Relaxed structures from a DFT study of gaseous SiO(OH)2; name: dihydroxooxosilicon

They can include metastable forms and fragments. An ion may have rearranged or come apart. Learned potentials proposed many of the starting structures.

The neutral form of SiO(OH)2 (2 H, 3 O and 1 Si atoms, singlet), relaxed in ωB97X-D3(BJ):
6
pbc="F F F"
Si -0.145 -0.076 -0.205
O -0.982 -0.516 -1.385
O 0.631 1.327 -0.009
H 0.541 1.948 -0.738
O 0.175 -0.903 1.146
H -0.22 -1.779 1.19

The cation of SiO(OH)2 (2 H, 3 O and 1 Si atoms, charge +1, doublet), relaxed in ωB97X-D3(BJ):
6
pbc="F F F"
Si -0.222 -0.178 -0.173
O -1.316 -0.689 -1.257
O 0.39 1.252 -0.278
H 0.248 1.971 -0.907
O 0.145 -1.205 0.934
H 0.755 -1.151 1.681

The anion of SiO(OH)2 (2 H, 3 O and 1 Si atoms, charge -1, doublet), relaxed in ωB97X-D3(BJ):
6
pbc="F F F"
Si 0.256 -0.248 -0.372
O -1.011 -0.445 -1.262
O 0.681 1.357 -0.006
H 0.315 1.91 -0.703
O 0.198 -0.926 1.187
H -0.438 -1.647 1.156
